Relaxed structures: C2/c Ba2ZnO3(001) on I4/mmm Rb2HgO2(001)

2 cells of Ba2ZnO3(001) on 4 of Rb2HgO2(001), with [100] along [1-10]; the film is strained by +2.1% and −0.4% in the plane and −0.6% along its normal. The learned potential PET-MAD placed the film on the substrate, for up to three pairs of terminations. DFT then relaxed up to 6 Å on each side of the interface, with the rest of the substrate held and the rest of the film rigid, and the same atoms of each slab alone.

The interface (24 Ba, 12 Hg, 60 O, 24 Rb and 12 Zn atoms), relaxed in r2SCAN+rVV10:
132
Lattice="4.0872 4.0872 0 -8.1744 8.1744 0 0 0 51.84" pbc="T T F"
Rb -2.037 2.052 6.782
Rb 2.05 2.052 6.782
Rb -6.124 6.139 6.782
Rb -2.037 6.139 6.782
O 0.009 0.011 7.283
O -4.079 4.098 7.283
O 0.009 4.098 7.283
O -4.079 8.185 7.283
Hg 0.004 0.006 9.252
Hg -4.083 4.093 9.252
Hg 0.004 4.093 9.252
Hg -4.083 8.18 9.252
O 0 0 11.221
O -4.087 4.087 11.221
O 0 4.087 11.221
O -4.087 8.174 11.221
Rb -2.044 2.044 11.624
Rb 2.044 2.044 11.624
Rb -6.131 6.131 11.624
Rb -2.044 6.131 11.624
Rb 0 0 13.982
Rb -4.087 4.087 13.982
Rb 0 4.087 13.982
Rb -4.087 8.174 13.982
O -2.044 2.044 14.385
O 2.044 2.044 14.385
O -6.131 6.131 14.385
O -2.044 6.131 14.385
Hg -2.044 2.044 16.369
Hg 2.044 2.044 16.369
Hg -6.131 6.131 16.369
Hg -2.044 6.131 16.369
O -2.044 2.044 18.352
O 2.044 2.044 18.352
O -6.131 6.131 18.352
O -2.044 6.131 18.352
Rb 0 0 18.755
Rb -4.087 4.087 18.755
Rb 0 4.087 18.755
Rb -4.087 8.174 18.755
Rb -2.044 2.044 21.113
Rb 2.044 2.044 21.113
Rb -6.131 6.131 21.113
Rb -2.044 6.131 21.113
O -0.005 8.174 21.428
O 0.02 0.023 21.461
O 0.031 4.193 21.724
O -4.167 8.157 21.696
Hg -0.273 7.828 23.344
Hg -7.819 8.331 23.393
Hg -4.354 7.776 23.634
Hg 0.404 4.428 23.657
O -0.505 7.519 25.258
O -7.541 8.419 25.333
Rb -2.477 5.467 25.367
Rb -5.597 10.576 25.358
O 0.749 4.533 25.604
O -4.446 7.427 25.577
Rb -2.366 9.412 25.949
Rb -1.07 2.312 25.963
O -2.33 4.114 27.626
Ba -0.115 6.46 27.702
O -4.481 10.178 27.692
Ba -6.314 8.326 27.782
O 0.341 2.145 28.606
O -1.648 8.408 28.627
Ba 2.372 3.734 28.949
Zn -1.183 3.386 29.011
Ba -3.64 5.817 29.01
Zn -3.284 9.472 29.036
O -1.047 5.096 30.062
O 1.808 6.277 30.138
O -3.098 11.204 30.08
O -4.28 8.259 30.197
Zn 0.591 5.164 31.172
Zn -5.547 7.173 31.192
Ba 0.208 1.409 31.298
Ba -1.789 7.578 31.318
O 1.761 3.549 31.508
O -4.342 5.588 31.548
Ba -2.265 3.954 32.278
Ba -4.34 10.068 32.278
O -0.115 6.009 32.816
O -6.246 8.053 32.816
O -0.741 2.227 33.619
O -2.784 8.358 33.619
Ba 1.442 4.261 34.152
Ba -4.689 6.304 34.152
O -2.641 4.638 34.882
O -4.685 10.769 34.882
Ba -1.087 6.792 35.118
Ba -7.218 8.836 35.118
Zn -1.459 3.087 35.252
Zn -3.502 9.218 35.252
O 0.207 3.202 36.339
O 1.465 6.015 36.322
O -4.666 8.059 36.322
O -1.836 9.333 36.339
Zn 0.312 4.866 37.416
Zn -5.819 6.91 37.416
Ba -3.385 4.507 37.549
Ba -5.429 10.637 37.549
O -1.262 6.013 37.784
O -7.393 8.056 37.784
Ba -0.869 1.957 38.514
Ba -2.913 8.088 38.514
O 1.236 4.202 39.04
O -4.895 6.246 39.04
O -2.628 3.499 39.855
O -4.672 9.63 39.855
Ba -0.521 5.713 40.406
Ba -6.652 7.757 40.406
O -0.156 1.629 41.114
O -2.199 7.759 41.114
Ba 1.984 3.195 41.315
Ba -4.146 5.238 41.315
Zn -1.717 2.835 41.497
Zn -3.761 8.966 41.497
O -1.613 4.494 42.576
O 1.244 5.796 42.622
O -4.887 7.84 42.622
O -3.657 10.624 42.576
Ba -0.308 0.889 43.709
Zn 0.099 4.599 43.739
Zn -6.032 6.642 43.739
Ba -2.352 7.019 43.709
O 1.243 2.989 43.906
O -4.888 5.033 43.906
Ba -3.018 3.528 44.727
Ba -5.061 9.659 44.727
O -0.626 5.808 45.042
O -6.756 7.852 45.042

The strained slab of C2/c Ba2ZnO3(001) alone (24 Ba, 36 O and 12 Zn atoms), relaxed in r2SCAN+rVV10:
72
Lattice="4.0872 4.0872 0 -8.1744 8.1744 0 0 0 30.72" pbc="T T F"
O -2.392 4.021 6.658
O -4.436 10.152 6.658
Ba -0.112 6.396 6.979
Ba -6.244 8.439 6.979
O 0.436 2.136 7.795
O -1.607 8.267 7.795
Zn -1.171 3.29 7.95
Zn -3.215 9.421 7.95
Ba 2.526 3.698 8.005
Ba -3.604 5.742 8.005
O -1.057 5.013 9.108
O 1.725 6.242 9.09
O -4.406 8.285 9.091
O -3.1 11.144 9.108
Zn 0.595 5.104 10.203
Zn -5.536 7.147 10.203
Ba 0.234 1.416 10.376
Ba -1.809 7.547 10.376
O 1.815 3.547 10.581
O -4.315 5.59 10.581
Ba -2.28 3.913 11.29
Ba -4.324 10.044 11.29
O -0.102 5.996 11.844
O -6.232 8.039 11.844
O -0.727 2.214 12.647
O -2.77 8.345 12.647
Ba 1.456 4.247 13.18
Ba -4.675 6.291 13.18
O -2.627 4.624 13.91
O -4.671 10.755 13.91
Ba -1.073 6.778 14.146
Ba -7.204 8.822 14.146
Zn -1.445 3.074 14.279
Zn -3.488 9.204 14.279
O 1.479 6.001 15.349
O -4.652 8.045 15.349
O 0.221 3.189 15.367
O -1.823 9.319 15.367
Zn 0.326 4.852 16.444
Zn -5.805 6.896 16.444
Ba -3.372 4.493 16.577
Ba -5.415 10.624 16.577
O -1.248 5.999 16.811
O -7.379 8.043 16.811
Ba -0.855 1.943 17.542
Ba -2.899 8.074 17.542
O 1.25 4.188 18.068
O -4.881 6.232 18.068
O -2.614 3.486 18.883
O -4.658 9.616 18.883
Ba -0.507 5.699 19.434
Ba -6.638 7.743 19.434
O -0.142 1.615 20.142
O -2.186 7.746 20.142
Ba 1.998 3.181 20.343
Ba -4.133 5.225 20.343
Zn -1.703 2.821 20.525
Zn -3.747 8.952 20.525
O -1.599 4.48 21.604
O -3.643 10.611 21.604
O 1.258 5.782 21.65
O -4.873 7.826 21.65
Ba -0.295 0.875 22.736
Ba -2.338 7.006 22.736
Zn 0.113 4.585 22.766
Zn -6.018 6.628 22.766
O 1.257 2.976 22.934
O -4.874 5.019 22.934
Ba -3.004 3.514 23.754
Ba -5.047 9.645 23.754
O -0.612 5.794 24.069
O -6.743 7.838 24.069
